Relaxed structures from a DFT study of these cases:
- a layer of atomic O on the Al/Ir-terminated IrAl(110) surface; 5.9 O atoms/nm²
- subsurface interstitial O under the Al/Ir-terminated IrAl(110) surface
- inward diffusion of O at the Al/Ir-terminated IrAl(110) surface
- outward diffusion of O at the Al/Ir-terminated IrAl(110) surface
- the transition state for diffusion of O into the Al/Ir-terminated IrAl(110) surface

They can include metastable forms, forms that only their symmetry keeps from distorting, and reference structures, such as a clean host or a free molecule. Many lattices were held, and may come from another functional. Learned potentials proposed many of the starting structures, and made any amorphous part.

A slab (24 Al, 24 Ir and 3 O atoms), relaxed in rev-vdW-DF2 with the first 16 atoms held:
51
Lattice="7.3646 0 0 -2.4549 6.9434 0 0 0 24.1" pbc="T T F"
Al 3.682 0 5.5
Ir 6.137 0.868 5.5
Al 1.227 1.736 5.5
Ir 3.682 2.604 5.5
Al -1.227 3.472 5.5
Ir 1.227 4.34 5.5
Al 3.682 5.207 5.5
Ir -1.227 6.075 5.5
Al 0 0 7.626
Ir 2.455 0.868 7.626
Al 4.91 1.736 7.626
Ir 0 2.604 7.626
Al 2.455 3.472 7.626
Ir 4.91 4.34 7.626
Al 0 5.207 7.626
Ir 2.455 6.075 7.626
Al 3.687 0.007 9.733
Al 1.232 1.742 9.733
Al -1.223 3.476 9.732
Al 3.686 5.213 9.732
Ir 6.142 0.875 9.756
Ir 3.687 2.61 9.754
Ir 1.233 4.346 9.756
Ir -1.222 6.083 9.753
Ir 2.466 0.884 11.842
Ir 0.011 2.615 11.85
Ir 4.916 4.348 11.844
Ir 2.462 6.089 11.85
Al -0.003 0.014 11.908
Al 4.908 1.749 11.919
Al 2.468 3.475 11.919
Al 0.014 5.21 11.908
Ir -1.21 6.1 13.926
Al 3.677 0.003 13.998
Ir 6.141 0.893 13.977
Al 1.232 1.732 13.998
Ir 3.681 2.602 14.015
Al 6.126 3.483 13.982
Ir 1.25 4.352 13.977
Al 3.698 5.2 13.983
Ir 0.003 2.644 15.933
Ir 2.492 6.091 15.933
Ir 2.394 0.782 15.978
Ir 4.988 4.449 15.97
Al 0.013 0.065 16.355
Al 0.057 5.241 16.355
Al 4.934 1.874 16.617
Al 2.577 3.54 16.616
O 5.899 0.514 17.339
O 0.974 3.997 17.338
O 3.34 2.119 17.424

A slab (24 Al, 24 Ir and 3 O atoms), relaxed in rev-vdW-DF2 with the first 16 atoms held:
51
Lattice="7.3646 0 0 -2.4549 6.9434 0 0 0 24.1" pbc="T T F"
Al 3.682 0 5.5
Ir 6.137 0.868 5.5
Al 1.227 1.736 5.5
Ir 3.682 2.604 5.5
Al -1.227 3.472 5.5
Ir 1.227 4.34 5.5
Al 3.682 5.207 5.5
Ir -1.227 6.075 5.5
Al 0 0 7.626
Ir 2.455 0.868 7.626
Al 4.91 1.736 7.626
Ir 0 2.604 7.626
Al 2.455 3.472 7.626
Ir 4.91 4.34 7.626
Al 0 5.207 7.626
Ir 2.455 6.075 7.626
Al 1.225 1.731 9.73
Al 6.135 3.468 9.731
Al 3.68 5.204 9.731
Al 1.224 6.939 9.73
Ir 6.135 0.861 9.76
Ir 3.683 2.604 9.75
Ir 1.222 4.334 9.76
Ir -1.23 6.071 9.76
Ir 2.452 0.863 11.841
Ir 4.908 4.334 11.847
Al 4.911 1.722 11.901
Ir -0.006 2.593 11.855
Al 2.443 3.468 11.901
Al -0.009 5.206 11.917
Ir 2.448 6.064 11.855
Al -2.451 6.933 11.917
Ir 3.68 2.598 13.927
Al 3.663 0.005 13.983
Ir 6.13 0.847 13.983
Al 1.241 1.718 13.984
Al 6.13 3.466 13.983
Ir 1.212 4.325 13.984
Al 3.683 5.197 13.982
Ir -1.237 6.06 14.016
Ir -0.007 2.574 15.932
Ir 2.434 6.056 15.931
Ir 2.496 0.923 15.987
Ir 4.812 4.197 15.954
Al 4.887 1.7 16.375
Al 2.432 3.435 16.376
Al -0.056 5.191 16.491
Al 4.919 6.881 16.491
O 6.36 1.19 17.33
O 1.464 4.656 17.332
O -1.551 5.612 17.405

A slab (24 Al, 24 Ir and 3 O atoms), relaxed in rev-vdW-DF2 with the first 16 atoms held:
51
Lattice="7.3646 0 0 -2.4549 6.9434 0 0 0 24.1" pbc="T T F"
Al 3.682 0 5.5
Ir 6.137 0.868 5.5
Al 1.227 1.736 5.5
Ir 3.682 2.604 5.5
Al -1.227 3.472 5.5
Ir 1.227 4.34 5.5
Al 3.682 5.207 5.5
Ir -1.227 6.075 5.5
Al 0 0 7.626
Ir 2.455 0.868 7.626
Al 4.91 1.736 7.626
Ir 0 2.604 7.626
Al 2.455 3.472 7.626
Ir 4.91 4.34 7.626
Al 0 5.207 7.626
Ir 2.455 6.075 7.626
Al 1.226 1.735 9.734
Al 6.136 3.47 9.733
Ir 1.227 4.343 9.748
Al 3.682 5.206 9.734
Ir -1.224 6.076 9.748
Al 1.227 6.943 9.74
Ir 6.136 0.867 9.757
Ir 3.682 2.603 9.757
Ir 0.003 2.616 11.843
Ir 4.92 4.347 11.843
Ir 2.446 0.865 11.85
Al 4.903 1.727 11.912
Al 2.446 3.477 11.893
Al -0.006 5.2 11.919
Ir 2.454 6.067 11.85
Al -2.447 6.936 11.893
Ir 6.183 0.837 13.913
Ir 3.637 2.637 13.913
Al 1.202 1.745 14.025
Al 6.122 3.451 14.021
Ir 1.234 4.342 13.98
Al 3.7 5.187 14.025
Ir -1.228 6.082 13.979
Al 1.212 6.922 13.992
O 4.121 0.618 15.647
Ir -0.094 2.588 16.039
Ir 4.926 4.246 16.039
Ir 2.073 0.781 16.122
Ir 2.5 5.684 16.124
Al -0.075 5.1 16.192
Al 2.376 3.335 16.637
Al 4.809 6.823 16.635
Al 4.902 1.722 16.945
O 5.765 0.214 17.565
O 3.192 2.034 17.565

A slab (24 Al, 24 Ir and 3 O atoms), relaxed in rev-vdW-DF2 with the first 16 atoms held:
51
Lattice="7.3646 0 0 -2.4549 6.9434 0 0 0 24.1" pbc="T T F"
Al 3.682 0 5.5
Ir 6.137 0.868 5.5
Al 1.227 1.736 5.5
Ir 3.682 2.604 5.5
Al -1.227 3.472 5.5
Ir 1.227 4.34 5.5
Al 3.682 5.207 5.5
Ir -1.227 6.075 5.5
Al 0 0 7.626
Ir 2.455 0.868 7.626
Al 4.91 1.736 7.626
Ir 0 2.604 7.626
Al 2.455 3.472 7.626
Ir 4.91 4.34 7.626
Al 0 5.207 7.626
Ir 2.455 6.075 7.626
Al 1.212 1.748 9.707
Ir -1.241 6.038 9.713
Al 1.251 6.925 9.701
Ir 6.136 0.879 9.757
Ir 3.684 2.609 9.791
Al 6.125 3.485 9.754
Ir 1.242 4.343 9.758
Al 3.696 5.212 9.769
Ir 2.392 0.722 11.653
Al 7.34 0.038 11.929
Al 4.934 1.798 11.932
Ir 0.012 2.646 11.854
Al 2.466 3.589 11.925
Al 0.038 5.198 11.938
Ir 2.466 6.149 11.896
Ir 4.93 4.381 11.957
O 2.715 2.165 13.077
Ir 6.171 1.004 14.017
Ir -1.136 6.245 13.959
Al 3.755 0.128 14.124
Al 1.201 1.867 14.116
Al -1.075 3.642 14.105
Ir 1.351 4.53 14.079
Al 3.792 5.372 14.098
Ir 3.979 2.869 14.515
Ir 2.458 0.991 16.088
Ir 0.183 2.921 16.111
Ir 2.545 6.171 16.105
Ir 5.148 4.713 16.176
Al 0.165 5.434 16.374
Al 0.032 0.315 16.456
Al 2.584 3.685 16.634
Al 4.973 2.145 16.828
O 5.902 0.722 17.429
O 3.338 2.327 17.607

A slab (24 Al, 24 Ir and 3 O atoms), relaxed in rev-vdW-DF2 with the first 16 atoms held:
51
Lattice="7.3646 0 0 -2.4549 6.9434 0 0 0 24.1" pbc="T T F"
Al 3.682 0 5.5
Ir 6.137 0.868 5.5
Al 1.227 1.736 5.5
Ir 3.682 2.604 5.5
Al -1.227 3.472 5.5
Ir 1.227 4.34 5.5
Al 3.682 5.207 5.5
Ir -1.227 6.075 5.5
Al 0 0 7.626
Ir 2.455 0.868 7.626
Al 4.91 1.736 7.626
Ir 0 2.604 7.626
Al 2.455 3.472 7.626
Ir 4.91 4.34 7.626
Al 0 5.207 7.626
Ir 2.455 6.075 7.626
Al 3.678 0.018 9.736
Al -1.219 3.47 9.744
Ir 1.227 4.328 9.719
Al 3.69 5.211 9.747
Ir -1.215 6.083 9.743
Ir 6.142 0.886 9.758
Al 1.232 1.749 9.761
Ir 3.681 2.612 9.756
Ir 2.425 6.11 11.798
Al 0.007 0.018 11.853
Ir 2.453 0.893 11.882
Ir 0.006 2.62 11.911
Al 2.482 3.501 11.903
Ir 4.969 4.348 11.85
Al 0.051 5.211 11.872
Al 4.924 1.754 11.956
O 4.583 6.742 13.642
Ir 3.647 2.7 14.003
Ir 1.342 4.413 13.972
Ir -0.915 6.033 14.003
Al 3.762 0.04 14.067
Al 1.234 1.824 14.058
Al -1.17 3.611 14.072
Al 3.706 5.199 14.071
Ir 5.864 1.268 14.377
Ir 2.409 0.882 16.04
Ir 0.176 2.815 16.101
Ir 5.074 4.593 16.081
Ir 2.516 6.052 16.089
Al 0.129 5.318 16.318
Al 2.601 3.547 16.414
Al 0.058 0.149 16.647
Al 5.118 1.915 16.78
O 3.466 2.278 17.388
O 5.884 0.469 17.565

A slab (24 Al, 24 Ir and 3 O atoms), relaxed in rev-vdW-DF2 with the first 16 atoms held:
51
Lattice="7.3646 0 0 -2.4549 6.9434 0 0 0 24.1" pbc="T T F"
Al 3.682 0 5.5
Ir 6.137 0.868 5.5
Al 1.227 1.736 5.5
Ir 3.682 2.604 5.5
Al -1.227 3.472 5.5
Ir 1.227 4.34 5.5
Al 3.682 5.207 5.5
Ir -1.227 6.075 5.5
Al 0 0 7.626
Ir 2.455 0.868 7.626
Al 4.91 1.736 7.626
Ir 0 2.604 7.626
Al 2.455 3.472 7.626
Ir 4.91 4.34 7.626
Al 0 5.207 7.626
Ir 2.455 6.075 7.626
Al 3.661 0.008 9.714
Ir 1.206 4.307 9.703
Al 3.698 5.19 9.712
Ir 6.134 0.862 9.752
Al 1.222 1.745 9.767
Ir 3.698 2.606 9.774
Al -1.215 3.47 9.763
Ir -1.232 6.089 9.769
Ir 2.342 5.912 11.68
Al 0.052 0.072 11.933
Ir 2.506 0.883 11.899
Al 4.943 1.829 11.932
Ir 0.064 2.696 11.929
Ir 4.916 4.404 11.905
Al 2.504 3.445 11.954
Al -0.033 5.244 11.957
O 5.783 0.405 12.762
Ir 1.328 4.463 13.99
Al 3.724 0.074 14.139
Al 1.31 1.856 14.093
Ir 3.774 2.644 14.077
Al -1.132 3.602 14.105
Al 3.775 5.219 14.119
Ir -1.213 6.223 14.051
Ir 6.266 1.119 14.618
Ir 2.452 0.905 16.111
Ir 5.108 4.516 16.114
Ir 2.52 6.025 16.105
Ir 0.26 2.886 16.176
Al 0.096 5.375 16.366
Al 2.728 3.516 16.51
Al 0.108 0.097 16.683
Al 5.226 1.838 16.883
O 3.562 2.207 17.474
O 5.936 0.346 17.655

A slab (24 Al, 24 Ir and 3 O atoms), relaxed in rev-vdW-DF2 with the first 16 atoms held:
51
Lattice="7.3646 0 0 -2.4549 6.9434 0 0 0 24.1" pbc="T T F"
Al 3.682 0 5.5
Ir 6.137 0.868 5.5
Al 1.227 1.736 5.5
Ir 3.682 2.604 5.5
Al -1.227 3.472 5.5
Ir 1.227 4.34 5.5
Al 3.682 5.207 5.5
Ir -1.227 6.075 5.5
Al 0 0 7.626
Ir 2.455 0.868 7.626
Al 4.91 1.736 7.626
Ir 0 2.604 7.626
Al 2.455 3.472 7.626
Ir 4.91 4.34 7.626
Al 0 5.207 7.626
Ir 2.455 6.075 7.626
Al -1.202 3.46 9.703
Al 3.666 5.219 9.709
Ir -1.195 6.107 9.713
Al 3.666 0.009 9.76
Ir 6.127 0.867 9.753
Al 1.232 1.725 9.772
Ir 3.678 2.602 9.79
Ir 1.233 4.329 9.757
Ir 5.032 4.46 11.661
Al 7.326 0.019 11.923
Al 4.867 1.692 11.923
Ir -0.055 2.582 11.887
Al 2.368 3.431 11.94
Al 0.026 5.187 11.938
Ir 2.427 6.055 11.853
Ir 2.436 0.851 11.961
O 3.797 3.673 13.111
Ir 6.014 0.782 14.006
Ir -1.336 5.982 13.958
Al 1.079 1.588 14.099
Al 6.011 3.373 14.083
Ir 1.09 4.18 14.072
Al 3.544 5.186 14.147
Al 1.122 6.715 14.149
Ir 3.507 2.187 14.497
Ir -0.123 2.522 16.085
Ir 4.816 4.262 16.094
Ir 2.134 0.566 16.186
Ir 2.232 5.738 16.153
Al -0.169 5.035 16.34
Al 4.617 6.841 16.454
Al 2.314 3.278 16.622
Al 4.689 1.723 16.84
O 5.603 0.301 17.457
O 3.058 1.938 17.625

A slab (24 Al, 24 Ir and 3 O atoms), relaxed in rev-vdW-DF2 with the first 16 atoms held:
51
Lattice="7.3646 0 0 -2.4549 6.9434 0 0 0 24.1" pbc="T T F"
Al 3.682 0 5.5
Ir 6.137 0.868 5.5
Al 1.227 1.736 5.5
Ir 3.682 2.604 5.5
Al -1.227 3.472 5.5
Ir 1.227 4.34 5.5
Al 3.682 5.207 5.5
Ir -1.227 6.075 5.5
Al 0 0 7.626
Ir 2.455 0.868 7.626
Al 4.91 1.736 7.626
Ir 0 2.604 7.626
Al 2.455 3.472 7.626
Ir 4.91 4.34 7.626
Al 0 5.207 7.626
Ir 2.455 6.075 7.626
Ir 6.138 0.865 9.743
Al 1.239 1.729 9.742
Ir 3.68 2.603 9.743
Al -1.225 3.475 9.747
Al 3.672 5.216 9.742
Al 3.683 0 9.751
Ir 1.226 4.347 9.75
Ir -1.22 6.077 9.75
Ir 0.035 2.593 11.83
Ir 4.889 4.369 11.83
Ir 2.481 0.858 11.895
Al 4.914 1.741 11.855
Al 2.451 3.478 11.879
Al -0.007 5.196 11.913
Ir 2.439 6.096 11.894
Al -2.446 6.941 11.879
Ir 6.214 0.957 13.891
Ir 3.745 2.705 13.891
Al -1.187 3.526 13.992
Ir 1.235 4.278 13.957
Ir -1.286 6.06 13.957
Al 1.301 1.695 14.088
Al 3.622 5.261 14.087
Al 1.12 6.788 14.167
O 4.457 1.095 15.151
Ir -0.063 2.58 16.005
Ir 4.913 4.27 16.006
Ir 2.092 0.549 16.219
Ir 2.28 5.625 16.219
Al -0.111 5.045 16.321
Al 2.41 3.24 16.459
Al 4.709 6.824 16.457
Al 4.922 1.749 16.863
O 5.67 0.193 17.426
O 3.205 1.937 17.427

A slab (24 Al, 24 Ir and 3 O atoms), relaxed in rev-vdW-DF2 with the first 16 atoms held:
51
Lattice="7.3646 0 0 -2.4549 6.9434 0 0 0 24.1" pbc="T T F"
Al 3.682 0 5.5
Ir 6.137 0.868 5.5
Al 1.227 1.736 5.5
Ir 3.682 2.604 5.5
Al -1.227 3.472 5.5
Ir 1.227 4.34 5.5
Al 3.682 5.207 5.5
Ir -1.227 6.075 5.5
Al 0 0 7.626
Ir 2.455 0.868 7.626
Al 4.91 1.736 7.626
Ir 0 2.604 7.626
Al 2.455 3.472 7.626
Ir 4.91 4.34 7.626
Al 0 5.207 7.626
Ir 2.455 6.075 7.626
Ir 6.134 0.861 9.744
Al 1.233 1.732 9.735
Ir 3.679 2.604 9.747
Al -1.225 3.473 9.741
Al 3.674 5.212 9.745
Ir -1.224 6.077 9.748
Al 1.229 6.938 9.748
Ir 1.23 4.348 9.752
Ir 0.03 2.599 11.823
Ir 4.902 4.354 11.836
Ir 2.461 0.85 11.861
Al 4.902 1.741 11.864
Al 2.447 3.479 11.897
Al -0.008 5.192 11.919
Ir 2.447 6.085 11.902
Al 4.908 6.941 11.889
Ir 6.183 0.995 13.867
Ir 3.672 2.631 13.901
Al 1.271 1.694 14.044
Al -1.211 3.5 13.989
Ir 1.224 4.307 13.978
Ir -1.3 6.048 13.967
Al 3.648 5.197 14.098
Al 1.106 6.873 14.089
O 4.713 0.612 15.331
Ir -0.012 2.537 16.004
Ir 4.947 4.156 16.027
Ir 2.131 0.579 16.163
Al -0.082 5.019 16.26
Ir 2.331 5.537 16.254
Al 2.537 3.147 16.572
Al 4.848 6.637 16.612
Al 5.033 1.6 16.904
O 3.324 1.795 17.483
O 5.84 0.094 17.555

A slab (24 Al, 24 Ir and 3 O atoms), relaxed in rev-vdW-DF2 with the first 16 atoms held:
51
Lattice="7.3646 0 0 -2.4549 6.9434 0 0 0 24.1" pbc="T T F"
Al 3.682 0 5.5
Ir 6.137 0.868 5.5
Al 1.227 1.736 5.5
Ir 3.682 2.604 5.5
Al -1.227 3.472 5.5
Ir 1.227 4.34 5.5
Al 3.682 5.207 5.5
Ir -1.227 6.075 5.5
Al 0 0 7.626
Ir 2.455 0.868 7.626
Al 4.91 1.736 7.626
Ir 0 2.604 7.626
Al 2.455 3.472 7.626
Ir 4.91 4.34 7.626
Al 0 5.207 7.626
Ir 2.455 6.075 7.626
Al 3.684 0.002 9.734
Ir 6.137 0.871 9.746
Al 1.226 1.737 9.741
Al 6.135 3.472 9.742
Al 3.685 5.208 9.741
Ir -1.226 6.076 9.749
Ir 3.684 2.609 9.752
Ir 1.225 4.335 9.752
Ir 2.461 0.869 11.842
Ir -0.011 2.594 11.846
Ir 2.452 6.079 11.842
Al 7.35 0.011 11.905
Al 4.912 1.741 11.914
Al 2.471 3.455 11.901
Ir 4.912 4.351 11.861
Al -0.021 5.212 11.9
Ir 1.222 4.32 13.874
Ir 6.169 0.949 13.971
Al 1.267 1.732 14.032
Ir 3.706 2.591 13.976
Al 3.675 5.192 14.001
Ir -1.252 6.111 13.953
Al 1.239 6.91 13.997
Al -1.21 3.495 14.102
O 5.682 0.37 16.048
Ir 2.487 0.716 16.001
Ir 4.88 4.428 16.043
Ir 0.435 2.898 16.064
Ir 2.189 5.533 16.098
Al -0.224 5.257 16.37
Al 0.083 0.13 16.601
Al 2.845 3.185 16.759
Al 5.35 2 16.952
O 3.655 1.761 17.532
O -0.379 1.583 17.659

A slab (24 Al, 24 Ir and 3 O atoms), relaxed in rev-vdW-DF2 with the first 16 atoms held:
51
Lattice="7.3646 0 0 -2.4549 6.9434 0 0 0 24.1" pbc="T T F"
Al 3.682 0 5.5
Ir 6.137 0.868 5.5
Al 1.227 1.736 5.5
Ir 3.682 2.604 5.5
Al -1.227 3.472 5.5
Ir 1.227 4.34 5.5
Al 3.682 5.207 5.5
Ir -1.227 6.075 5.5
Al 0 0 7.626
Ir 2.455 0.868 7.626
Al 4.91 1.736 7.626
Ir 0 2.604 7.626
Al 2.455 3.472 7.626
Ir 4.91 4.34 7.626
Al 0 5.207 7.626
Ir 2.455 6.075 7.626
Al 1.229 1.729 9.745
Al 6.12 3.471 9.734
Ir 1.247 4.355 9.716
Ir -1.235 6.06 9.741
Al 1.231 6.938 9.748
Ir 6.121 0.859 9.756
Ir 3.675 2.6 9.759
Al 3.671 5.201 9.767
Ir -0.028 2.622 11.783
Ir 2.461 0.802 11.851
Al 2.436 3.432 11.907
Ir 4.885 4.325 11.885
Al 0.011 5.154 11.871
Ir 2.436 6.074 11.921
Al 4.89 6.931 11.851
Al 4.901 1.716 11.969
O 0.059 0.344 13.646
Ir 3.547 2.572 14.023
Al 6.121 3.343 14.041
Ir 1.2 4.225 13.972
Ir -1.1 5.766 14.007
Al 1.197 1.712 14.053
Al 3.587 5.143 14.065
Al 1.075 6.839 14.1
Ir 5.644 0.943 14.386
Ir 4.873 4.33 16.028
Ir 2.176 0.619 16.092
Ir -0.018 2.5 16.091
Ir 2.268 5.783 16.101
Al -0.089 5.021 16.308
Al 2.386 3.292 16.421
Al 4.803 1.537 16.713
Al 4.719 6.819 16.673
O 3.861 2.885 17.409
O 5.649 0.214 17.606

A slab (24 Al, 24 Ir and 3 O atoms), relaxed in rev-vdW-DF2 with the first 16 atoms held:
51
Lattice="7.3646 0 0 -2.4549 6.9434 0 0 0 24.1" pbc="T T F"
Al 3.682 0 5.5
Ir 6.137 0.868 5.5
Al 1.227 1.736 5.5
Ir 3.682 2.604 5.5
Al -1.227 3.472 5.5
Ir 1.227 4.34 5.5
Al 3.682 5.207 5.5
Ir -1.227 6.075 5.5
Al 0 0 7.626
Ir 2.455 0.868 7.626
Al 4.91 1.736 7.626
Ir 0 2.604 7.626
Al 2.455 3.472 7.626
Ir 4.91 4.34 7.626
Al 0 5.207 7.626
Ir 2.455 6.075 7.626
Al 3.682 0.001 9.743
Ir 6.136 0.867 9.746
Al 1.229 1.733 9.741
Al 6.136 3.468 9.735
Al 3.681 5.208 9.741
Ir -1.227 6.074 9.748
Ir 3.678 2.6 9.752
Ir 1.23 4.343 9.751
Ir -0.003 2.605 11.843
Ir 4.913 4.333 11.843
Ir 2.462 6.088 11.846
Al 7.351 0.009 11.904
Ir 2.446 0.861 11.861
Al 4.907 1.731 11.913
Al 2.477 3.461 11.901
Al -0.01 5.225 11.899
Ir 1.246 4.35 13.873
Ir 6.074 0.807 13.97
Al 1.241 1.746 14.002
Ir 3.705 2.584 13.977
Al -1.191 3.473 13.997
Al 3.703 5.17 14.034
Ir -1.267 6.087 13.956
Al 1.214 6.917 14.102
Ir 2.369 0.867 16.042
O 6.461 1.466 16.044
Ir 5.07 4.358 16.003
Ir 0.43 3.039 16.099
Ir 2.326 5.565 16.066
Al -0.118 5.405 16.377
Al 4.824 6.823 16.591
Al 2.862 3.2 16.761
Al 4.814 1.233 16.95
O 4.475 2.91 17.534
O 3.3 6.772 17.65

A slab (24 Al, 24 Ir and 3 O atoms), relaxed in rev-vdW-DF2 with the first 16 atoms held:
51
Lattice="7.3646 0 0 -2.4549 6.9434 0 0 0 24.1" pbc="T T F"
Al 3.682 0 5.5
Ir 6.137 0.868 5.5
Al 1.227 1.736 5.5
Ir 3.682 2.604 5.5
Al -1.227 3.472 5.5
Ir 1.227 4.34 5.5
Al 3.682 5.207 5.5
Ir -1.227 6.075 5.5
Al 0 0 7.626
Ir 2.455 0.868 7.626
Al 4.91 1.736 7.626
Ir 0 2.604 7.626
Al 2.455 3.472 7.626
Ir 4.91 4.34 7.626
Al 0 5.207 7.626
Ir 2.455 6.075 7.626
Al 1.204 1.754 9.7
Ir -1.26 6.052 9.715
Al 1.245 6.933 9.707
Ir 6.14 0.886 9.765
Ir 3.69 2.607 9.791
Al -1.225 3.489 9.766
Ir 1.238 4.34 9.752
Al 3.701 5.199 9.756
Ir 2.334 0.765 11.652
Ir 2.492 6.088 11.838
Al 7.336 0.039 11.948
Al 5.046 1.789 11.922
Ir 0.075 2.654 11.913
Al 2.524 3.512 11.926
Al 0.05 5.207 11.937
Ir 4.958 4.372 11.96
O 3.629 1.518 13.052
Ir 1.408 4.438 14.006
Ir -1.103 6.227 13.961
Al 3.799 0.045 14.148
Ir 6.268 1.016 14.13
Al 1.287 1.861 14.109
Al -1.076 3.642 14.12
Al 3.805 5.388 14.087
Ir 3.916 2.922 14.501
Ir 2.474 0.978 16.082
Ir 0.195 2.909 16.114
Ir 2.559 6.145 16.104
Ir 5.137 4.738 16.173
Al 0.18 5.412 16.352
Al 0.045 0.324 16.524
Al 2.616 3.661 16.634
Al 5.017 2.117 16.808
O 5.882 0.668 17.466
O 3.383 2.303 17.595

A slab (24 Al, 24 Ir and 3 O atoms), relaxed in rev-vdW-DF2 with the first 16 atoms held:
51
Lattice="7.3646 0 0 -2.4549 6.9434 0 0 0 24.1" pbc="T T F"
Al 3.682 0 5.5
Ir 6.137 0.868 5.5
Al 1.227 1.736 5.5
Ir 3.682 2.604 5.5
Al -1.227 3.472 5.5
Ir 1.227 4.34 5.5
Al 3.682 5.207 5.5
Ir -1.227 6.075 5.5
Al 0 0 7.626
Ir 2.455 0.868 7.626
Al 4.91 1.736 7.626
Ir 0 2.604 7.626
Al 2.455 3.472 7.626
Ir 4.91 4.34 7.626
Al 0 5.207 7.626
Ir 2.455 6.075 7.626
Al 3.687 0.007 9.747
Al 1.222 1.746 9.739
Ir 1.219 4.342 9.738
Al 3.695 5.206 9.739
Ir -1.222 6.068 9.737
Ir 6.15 0.875 9.75
Ir 3.685 2.618 9.751
Al -1.222 3.478 9.759
Ir 2.436 0.92 11.821
Ir 2.511 6.075 11.82
Al 0.039 0.004 11.902
Al 4.917 1.746 11.865
Ir -0.003 2.615 11.898
Al 2.445 3.51 11.899
Ir 4.923 4.34 11.896
Al 0.023 5.241 11.906
O 4.682 1.416 13.663
Al -1.17 3.548 14.049
Ir 1.238 4.46 13.974
Al 3.716 5.304 14.049
Ir -1.12 6.125 13.975
Ir 6.512 0.767 14.133
Al 1.306 1.797 14.052
Ir 3.459 2.927 14.13
Al 1.217 6.928 14.11
Ir 2.432 0.881 16.082
Ir 0.089 2.772 16.055
Ir 5.04 4.475 16.052
Ir 2.48 6.052 16.08
Al 0.065 5.306 16.273
Al 0.049 0.11 16.498
Al 2.549 3.545 16.502
Al 5.086 1.96 16.93
O 5.902 0.456 17.495
O 3.395 2.24 17.491

A slab (24 Al, 24 Ir and 3 O atoms), relaxed in rev-vdW-DF2 with the first 16 atoms held:
51
Lattice="7.3646 0 0 -2.4549 6.9434 0 0 0 24.1" pbc="T T F"
Al 3.682 0 5.5
Ir 6.137 0.868 5.5
Al 1.227 1.736 5.5
Ir 3.682 2.604 5.5
Al -1.227 3.472 5.5
Ir 1.227 4.34 5.5
Al 3.682 5.207 5.5
Ir -1.227 6.075 5.5
Al 0 0 7.626
Ir 2.455 0.868 7.626
Al 4.91 1.736 7.626
Ir 0 2.604 7.626
Al 2.455 3.472 7.626
Ir 4.91 4.34 7.626
Al 0 5.207 7.626
Ir 2.455 6.075 7.626
Al 1.21 1.747 9.697
Ir -1.248 6.046 9.707
Al 1.245 6.93 9.698
Ir 6.137 0.884 9.771
Ir 3.692 2.614 9.78
Al -1.227 3.482 9.766
Ir 1.241 4.342 9.762
Al 3.693 5.211 9.767
Ir 2.367 0.746 11.631
Al 7.325 0.019 11.94
Al 4.946 1.78 11.949
Ir 0.069 2.62 11.895
Al 2.496 3.514 11.936
Ir 4.919 4.346 11.918
Al 0.029 5.184 11.938
Ir 2.443 6.135 11.884
O 2.915 1.521 13.435
Ir 1.381 4.41 14.028
Ir -1.186 6.141 13.967
Ir 6.153 0.99 14.056
Al -1.067 3.602 14.097
Al 3.765 5.376 14.095
Al 3.729 0.04 14.2
Al 1.227 1.796 14.173
Ir 3.964 2.933 14.434
Ir 0.119 2.832 16.123
Ir 2.501 6.068 16.125
Ir 2.361 0.84 16.212
Ir 5.097 4.627 16.196
Al 0.138 5.317 16.361
Al -0.042 0.24 16.51
Al 2.542 3.575 16.611
Al 4.947 2.04 16.821
O 5.818 0.596 17.474
O 3.319 2.246 17.599

A slab (24 Al, 24 Ir and 3 O atoms), relaxed in rev-vdW-DF2 with the first 16 atoms held:
51
Lattice="7.3646 0 0 -2.4549 6.9434 0 0 0 24.1" pbc="T T F"
Al 3.682 0 5.5
Ir 6.137 0.868 5.5
Al 1.227 1.736 5.5
Ir 3.682 2.604 5.5
Al -1.227 3.472 5.5
Ir 1.227 4.34 5.5
Al 3.682 5.207 5.5
Ir -1.227 6.075 5.5
Al 0 0 7.626
Ir 2.455 0.868 7.626
Al 4.91 1.736 7.626
Ir 0 2.604 7.626
Al 2.455 3.472 7.626
Ir 4.91 4.34 7.626
Al 0 5.207 7.626
Ir 2.455 6.075 7.626
Al 3.683 0.002 9.734
Al 1.226 1.737 9.741
Ir 3.684 2.603 9.745
Al 6.137 3.469 9.743
Ir 1.227 4.34 9.748
Al 3.684 5.205 9.741
Ir 6.141 0.87 9.752
Ir -1.231 6.07 9.752
Ir 2.458 0.864 11.844
Ir 4.901 4.326 11.845
Ir 2.451 6.079 11.842
Al 7.343 0.008 11.902
Al 4.912 1.738 11.914
Ir 0.008 2.607 11.86
Al 2.468 3.46 11.904
Al 0.009 5.188 11.9
Ir -1.246 6.062 13.875
Ir 6.114 0.883 13.978
Al 1.215 1.722 14.002
Ir 3.744 2.662 13.969
Ir 1.265 4.325 13.954
Al 3.66 5.243 14.032
Al 1.19 6.939 13.997
Al -1.215 3.494 14.1
O 3.353 2 16.04
Ir 0.084 2.599 16.042
Ir 2.291 6.049 16.003
Ir 2.02 0.428 16.106
Ir 5.034 4.838 16.061
Al 0.113 5.005 16.381
Al 2.539 3.586 16.595
Al 6.953 0.262 16.755
Al 5.001 2.232 16.947
O 5.343 0.556 17.532
O 4.06 3.632 17.656
